Relaxed structures from a DFT study of Si2Cl6 adsorbed on dried amorphous SiO2, with strained, exposed Si and 1.4 free OH per nm²

They can include metastable forms and reference structures, such as a clean host or a free molecule. Learned potentials proposed many of the starting structures, and made any amorphous part.

A slab (Cl6H8O58Si31), relaxed in r2SCAN+rVV10 with the first 34 atoms held:
103
Lattice="12.0481 0 0 -0.1842 12.0409 0 0 0 31" pbc="T T F"
H 6.495 8.504 5
H 1.397 2.37 5.221
H 5.891 4.253 5.189
H 11.44 11.547 5.236
O 0.269 11.591 5.618
O 0.771 2.226 5.933
O 8.161 3.645 6.092
H 10.633 4.226 6.212
Si 6.606 3.958 6.436
Si 6.571 8.685 6.449
Si 0.771 0.764 6.654
O 7.192 10.182 6.744
H 2.94 4.14 6.884
Si 9.444 3.98 7.027
O 5.941 2.668 7.147
O 7.549 7.546 7.092
O 5.076 8.57 7.086
O 2.237 0.405 7.21
O 6.488 5.182 7.481
O 9.145 0.083 7.704
O 11.695 0.874 7.784
O 9.067 5.368 7.81
O 3.884 10.753 7.875
O 9.703 2.679 7.951
Si 7.654 6.183 7.968
Si 7.948 10.878 8
Si 3.326 0.06 8.346
Si 10.2 1.178 8.301
Si 4.285 9.267 8.312
O 8.806 9.659 8.647
O 2.967 8.441 8.835
O 6.863 11.426 9.101
O 5.329 9.28 9.562
O 2.308 11.819 9.685
Si 2.972 4.297 8.354
O 3.062 5.888 8.528
Si 5.338 2.508 8.635
O 4.485 1.142 8.651
O 4.327 3.697 9.005
O 1.733 3.649 9.198
O 7.388 6.409 9.55
Si 2.857 7.044 9.609
O 6.584 2.657 9.656
O 10.466 1.075 9.869
O 1.399 6.811 10.281
Si 9.114 9.531 10.277
O 9.169 3.247 10.54
O 4.094 7.123 10.669
O 10.529 10.172 10.73
Si 7.073 11.626 10.68
O 8.117 0.941 10.842
Si 7.734 2.519 10.759
Si 1.365 3.327 10.758
O 9.014 7.999 10.785
Si 10.453 2.296 10.921
O 11.809 3.152 10.884
Si 7.737 7.013 11.008
Si 5.047 8.422 10.956
O 7.957 10.341 11.084
Si 2.037 0.302 11.162
O 2.108 1.942 11.205
O 6.454 7.875 11.528
O 0.32 11.925 11.498
O 5.8 11.929 11.648
O 1.763 4.637 11.668
Si 1.195 6.177 11.767
O 4.31 9.392 12.008
Si 11.348 10.766 12.01
O 8.061 5.894 12.134
O 7.233 2.957 12.204
O 10.206 1.593 12.335
O 2.835 11.651 12.259
O 11.734 6.127 12.364
O 0.239 9.563 12.55
O 1.941 7.311 12.69
Si 3.615 10.443 13.025
O 10.273 11.331 13.15
Si 9.343 0.517 13.24
Si 6.274 0.076 13.281
O 7.708 11.708 13.314
Cl 4.458 4.375 13.41
Si 1.207 8.588 13.421
Si 7.552 2.642 13.768
Si 8.245 5.695 13.754
O 2.478 9.566 13.872
O 4.874 11.158 13.863
O 6.273 1.565 14.002
Si 11.383 6.386 13.957
O 9.769 6.206 14.097
O 8.833 1.732 14.264
Cl 0.948 2.269 14.278
O 7.901 4.163 14.273
H 7.128 7.529 14.392
O 0.088 7.806 14.37
O 7.179 6.59 14.579
O 0.042 5.286 14.918
H 11.655 4.432 14.995
Si 3.851 4.366 15.35
Si 2.304 2.642 15.77
Cl 3.116 6.189 15.843
Cl 3.342 0.916 16.051
Cl 5.43 3.95 16.571
Cl 1.282 3.113 17.465

A slab (Cl6H8O58Si31), relaxed in r2SCAN+rVV10 with the first 34 atoms held:
103
Lattice="12.0481 0 0 -0.1842 12.0409 0 0 0 31" pbc="T T F"
H 6.495 8.504 5
H 1.397 2.37 5.221
H 5.891 4.253 5.189
H 11.44 11.547 5.236
O 0.269 11.591 5.618
O 0.771 2.226 5.933
O 8.161 3.645 6.092
H 10.633 4.226 6.212
Si 6.606 3.958 6.436
Si 6.571 8.685 6.449
Si 0.771 0.764 6.654
O 7.192 10.182 6.744
H 2.94 4.14 6.884
Si 9.444 3.98 7.027
O 5.941 2.668 7.147
O 7.549 7.546 7.092
O 5.076 8.57 7.086
O 2.237 0.405 7.21
O 6.488 5.182 7.481
O 9.145 0.083 7.704
O 11.695 0.874 7.784
O 9.067 5.368 7.81
O 3.884 10.753 7.875
O 9.703 2.679 7.951
Si 7.654 6.183 7.968
Si 7.948 10.878 8
Si 3.326 0.06 8.346
Si 10.2 1.178 8.301
Si 4.285 9.267 8.312
O 8.806 9.659 8.647
O 2.967 8.441 8.835
O 6.863 11.426 9.101
O 5.329 9.28 9.562
O 2.308 11.819 9.685
Si 2.974 4.294 8.354
O 3.06 5.885 8.528
Si 5.339 2.506 8.634
O 4.485 1.142 8.651
O 4.331 3.697 9.005
O 1.738 3.638 9.197
O 6.59 2.644 9.649
O 7.388 6.407 9.55
Si 2.859 7.043 9.607
O 10.456 1.069 9.869
O 1.399 6.817 10.277
Si 9.114 9.526 10.276
O 9.165 3.24 10.551
O 4.096 7.121 10.667
O 10.53 10.164 10.726
Si 7.071 11.62 10.682
Si 7.727 2.516 10.765
Si 1.362 3.321 10.756
O 9.013 7.995 10.785
O 8.11 0.938 10.867
Si 10.452 2.289 10.922
O 11.805 3.149 10.872
Si 7.734 7.009 11.01
Si 5.046 8.421 10.955
O 7.96 10.338 11.083
Si 2.034 0.297 11.163
O 2.1 1.938 11.213
O 6.453 7.875 11.527
O 0.317 11.917 11.495
O 5.797 11.911 11.65
O 1.756 4.637 11.659
Si 1.188 6.176 11.757
O 4.303 9.387 12.007
Si 11.345 10.759 12.007
O 8.056 5.891 12.137
O 7.207 2.97 12.199
O 10.22 1.582 12.336
O 11.719 6.136 12.334
O 2.829 11.645 12.262
O 0.235 9.556 12.55
O 1.933 7.298 12.695
Si 3.608 10.434 13.027
O 10.266 11.321 13.144
Si 9.338 0.51 13.23
Si 6.271 0.06 13.283
O 7.706 11.694 13.323
Si 1.199 8.578 13.42
Si 7.537 2.638 13.757
Si 8.236 5.686 13.758
Cl 3.905 3.785 13.864
Si 11.38 6.372 13.931
O 2.471 9.555 13.873
O 4.866 11.149 13.866
O 6.273 1.552 13.994
O 9.772 6.166 14.097
O 8.827 1.738 14.242
O 7.854 4.161 14.279
Cl 0.976 2.267 14.425
H 7.189 7.55 14.428
O 0.07 7.794 14.36
O 7.194 6.604 14.585
H 11.702 4.39 14.901
O 0.07 5.256 14.853
Si 2.718 2.946 15.283
Cl 3.612 1.301 16.077
Cl 2.684 6.434 16.34
Si 2.438 4.53 16.999
Cl 0.65 4.28 17.936
Cl 3.927 4.155 18.341

A slab (Cl6H8O58Si31), relaxed in r2SCAN+rVV10 with the first 34 atoms held:
103
Lattice="12.0481 0 0 -0.1842 12.0409 0 0 0 31" pbc="T T F"
H 6.495 8.504 5
H 1.397 2.37 5.221
H 5.891 4.253 5.189
H 11.44 11.547 5.236
O 0.269 11.591 5.618
O 0.771 2.226 5.933
O 8.161 3.645 6.092
H 10.633 4.226 6.212
Si 6.606 3.958 6.436
Si 6.571 8.685 6.449
Si 0.771 0.764 6.654
O 7.192 10.182 6.744
H 2.94 4.14 6.884
Si 9.444 3.98 7.027
O 5.941 2.668 7.147
O 7.549 7.546 7.092
O 5.076 8.57 7.086
O 2.237 0.405 7.21
O 6.488 5.182 7.481
O 9.145 0.083 7.704
O 11.695 0.874 7.784
O 9.067 5.368 7.81
O 3.884 10.753 7.875
O 9.703 2.679 7.951
Si 7.654 6.183 7.968
Si 7.948 10.878 8
Si 3.326 0.06 8.346
Si 10.2 1.178 8.301
Si 4.285 9.267 8.312
O 8.806 9.659 8.647
O 2.967 8.441 8.835
O 6.863 11.426 9.101
O 5.329 9.28 9.562
O 2.308 11.819 9.685
Si 2.978 4.295 8.355
O 3.073 5.887 8.52
Si 5.34 2.505 8.633
O 4.485 1.141 8.651
O 4.333 3.696 9.006
O 1.744 3.645 9.207
O 6.596 2.645 9.641
O 7.393 6.405 9.552
Si 2.866 7.04 9.604
O 10.462 1.076 9.869
O 1.411 6.792 10.276
Si 9.113 9.529 10.277
O 9.171 3.247 10.543
O 4.101 7.121 10.665
O 10.528 10.168 10.729
Si 7.071 11.624 10.681
Si 7.733 2.521 10.757
Si 1.374 3.322 10.767
O 9.016 7.999 10.785
O 8.112 0.942 10.863
Si 10.457 2.297 10.921
O 11.814 3.154 10.888
Si 7.74 7.01 11.011
Si 5.051 8.42 10.955
O 7.958 10.342 11.085
Si 2.032 0.293 11.163
O 2.1 1.933 11.223
O 6.458 7.875 11.525
O 0.313 11.915 11.495
O 5.793 11.921 11.644
O 1.788 4.625 11.682
Si 1.209 6.164 11.764
O 4.311 9.387 12.01
Si 11.338 10.763 12.013
O 8.071 5.899 12.143
O 7.207 2.982 12.186
O 10.21 1.591 12.332
O 11.741 6.109 12.34
O 2.826 11.638 12.258
O 0.224 9.561 12.566
O 1.94 7.309 12.685
Si 3.608 10.433 13.026
O 10.252 11.329 13.143
Si 9.328 0.523 13.23
Si 6.261 0.076 13.277
O 7.694 11.71 13.326
Si 1.198 8.578 13.42
Si 7.522 2.655 13.747
Si 8.257 5.69 13.762
Si 11.411 6.339 13.941
O 2.471 9.557 13.871
O 4.863 11.159 13.863
O 6.248 1.575 13.98
O 9.803 6.13 14.103
O 8.809 1.756 14.232
O 7.832 4.174 14.277
Cl 0.581 1.861 14.392
O 0.081 7.779 14.359
H 7.293 7.583 14.467
O 7.243 6.635 14.595
H 11.875 4.353 14.883
O 0.136 5.263 14.87
Cl 3.199 0.675 16.05
Si 1.341 1.461 16.253
Cl 11.839 10.2 16.318
Cl 10.06 0.688 17.156
Cl 1.404 3.181 17.326
Si 11.767 11.987 17.282
Cl 0.248 11.748 19.228

A slab (Cl6H8O58Si31), relaxed in r2SCAN+rVV10 with the first 34 atoms held:
103
Lattice="12.0481 0 0 -0.1842 12.0409 0 0 0 31" pbc="T T F"
H 6.495 8.504 5
H 1.397 2.37 5.221
H 5.891 4.253 5.189
H 11.44 11.547 5.236
O 0.269 11.591 5.618
O 0.771 2.226 5.933
O 8.161 3.645 6.092
H 10.633 4.226 6.212
Si 6.606 3.958 6.436
Si 6.571 8.685 6.449
Si 0.771 0.764 6.654
O 7.192 10.182 6.744
H 2.94 4.14 6.884
Si 9.444 3.98 7.027
O 5.941 2.668 7.147
O 7.549 7.546 7.092
O 5.076 8.57 7.086
O 2.237 0.405 7.21
O 6.488 5.182 7.481
O 9.145 0.083 7.704
O 11.695 0.874 7.784
O 9.067 5.368 7.81
O 3.884 10.753 7.875
O 9.703 2.679 7.951
Si 7.654 6.183 7.968
Si 7.948 10.878 8
Si 3.326 0.06 8.346
Si 10.2 1.178 8.301
Si 4.285 9.267 8.312
O 8.806 9.659 8.647
O 2.967 8.441 8.835
O 6.863 11.426 9.101
O 5.329 9.28 9.562
O 2.308 11.819 9.685
Si 3.09 4.315 8.328
O 3.155 5.905 8.501
Si 5.37 2.488 8.627
O 4.472 1.152 8.664
O 4.433 3.729 9.014
O 1.872 3.614 9.125
O 6.691 2.562 9.535
O 7.342 6.399 9.545
Si 2.865 7.035 9.589
O 10.441 1.155 9.894
O 1.387 6.755 10.197
Si 9.087 9.453 10.258
O 11.794 3.391 10.452
Si 1.357 3.358 10.635
O 10.545 10.036 10.586
Si 7.713 2.448 10.747
O 9.124 3.255 10.688
O 4.06 7.134 10.689
Si 7.112 11.578 10.717
Si 10.546 2.466 10.839
O 8.961 7.935 10.792
O 8.14 0.896 10.888
Si 7.665 6.971 11.026
Si 5.002 8.441 10.972
Si 1.938 0.301 11.101
O 8.003 10.305 11.12
O 1.933 1.935 11.189
O 0.24 11.85 11.271
O 6.405 7.874 11.544
O 1.767 4.606 11.614
Si 1.145 6.122 11.677
Si 11.323 10.699 11.83
O 5.916 11.745 11.819
O 4.211 9.406 12.009
O 6.935 2.861 12.077
O 7.963 5.818 12.126
O 11.667 6.035 12.226
O 2.622 11.594 12.234
O 10.842 2.018 12.363
O 0.128 9.503 12.492
O 1.839 7.258 12.627
O 10.284 11.459 12.848
Si 3.369 10.382 13.007
Si 10.244 0.932 13.391
Si 1.051 8.491 13.364
Si 7.46 2.41 13.543
Si 5.83 11.905 13.461
O 8.709 1.362 13.628
Si 8.226 5.442 13.707
Si 11.343 6.207 13.837
O 2.288 9.472 13.854
O 4.439 11.206 13.929
O 6.221 1.405 13.997
O 9.754 5.939 14.025
O 7.987 3.85 14.109
O 7.024 11.02 14.128
O -0.063 7.676 14.274
O 0.13 5.137 14.72
O 7.163 6.165 14.671
H 7.108 7.121 14.732
H 11.857 4.235 14.781
Cl 9.094 9.096 14.972
Cl 11.253 1.118 15.146
Si 7.43 10.176 15.433
Cl 5.921 8.867 15.889
Cl 7.949 1.438 16.955
Si 7.852 11.479 17.356
Cl 9.695 11.028 18.084
Cl 6.454 11.054 18.77

A slab (H8O58Si29), relaxed in r2SCAN+rVV10 with the first 34 atoms held:
95
Lattice="12.0481 0 0 -0.1842 12.0409 0 0 0 27" pbc="T T F"
H 6.495 8.504 5
H 1.397 2.37 5.221
H 5.891 4.253 5.189
H 11.44 11.547 5.236
O 0.269 11.591 5.618
O 0.771 2.226 5.933
O 8.161 3.645 6.092
H 10.633 4.226 6.212
Si 6.606 3.958 6.436
Si 6.571 8.685 6.449
Si 0.771 0.764 6.654
O 7.192 10.182 6.744
H 2.94 4.14 6.884
Si 9.444 3.98 7.027
O 5.941 2.668 7.147
O 7.549 7.546 7.092
O 5.076 8.57 7.086
O 2.237 0.405 7.21
O 6.488 5.182 7.481
O 9.145 0.083 7.704
O 11.695 0.874 7.784
O 9.067 5.368 7.81
O 3.884 10.753 7.875
O 9.703 2.679 7.951
Si 7.654 6.183 7.968
Si 7.948 10.878 8
Si 3.326 0.06 8.346
Si 10.2 1.178 8.301
Si 4.285 9.267 8.312
O 8.806 9.659 8.647
O 2.967 8.441 8.835
O 6.863 11.426 9.101
O 5.329 9.28 9.562
O 2.308 11.819 9.685
Si 3.057 4.285 8.359
O 3.135 5.878 8.518
O 4.478 1.136 8.64
Si 5.374 2.462 8.632
O 4.421 3.693 9.026
O 1.829 3.621 9.2
O 7.363 6.404 9.544
O 6.685 2.398 9.583
Si 2.868 7.03 9.592
O 10.392 1.056 9.875
O 1.4 6.76 10.227
Si 9.114 9.493 10.258
O 9.151 3.201 10.59
O 10.554 10.105 10.626
O 11.813 3.173 10.742
Si 1.379 3.317 10.739
O 4.088 7.116 10.668
Si 7.047 11.572 10.704
Si 7.724 2.482 10.791
O 9 7.969 10.774
Si 10.488 2.291 10.925
Si 7.705 7.007 11.005
Si 5.025 8.423 10.957
O 7.966 10.311 11.077
Si 1.991 0.281 11.152
O 8.143 0.88 11.154
O 2.058 1.92 11.237
O 0.27 11.893 11.435
O 6.438 7.89 11.522
O 5.737 11.873 11.606
O 1.75 4.62 11.668
Si 1.158 6.156 11.721
Si 11.272 10.755 11.937
O 4.256 9.376 11.999
O 7.012 3.072 12.078
O 8.013 5.886 12.124
O 11.683 6.096 12.285
O 2.757 11.614 12.256
O 10.349 1.612 12.351
O 1.864 7.318 12.635
O 0.133 9.578 12.583
O 10.069 11.312 12.921
Si 9.17 0.548 12.97
Si 3.533 10.406 13.019
Si 6.174 0.043 13.264
Si 1.113 8.567 13.396
O 7.577 11.656 13.374
Si 7.337 2.695 13.635
Si 8.178 5.685 13.744
O 6.101 1.586 13.872
O 8.657 1.812 13.945
Si 11.348 6.3 13.892
O 2.394 9.53 13.856
O 4.77 11.144 13.855
O 9.743 6.068 14.072
O 7.659 4.189 14.227
O 0.008 7.739 14.323
H 7.361 7.622 14.51
O 7.212 6.677 14.577
O 0.08 5.202 14.792
H 11.738 4.329 14.876
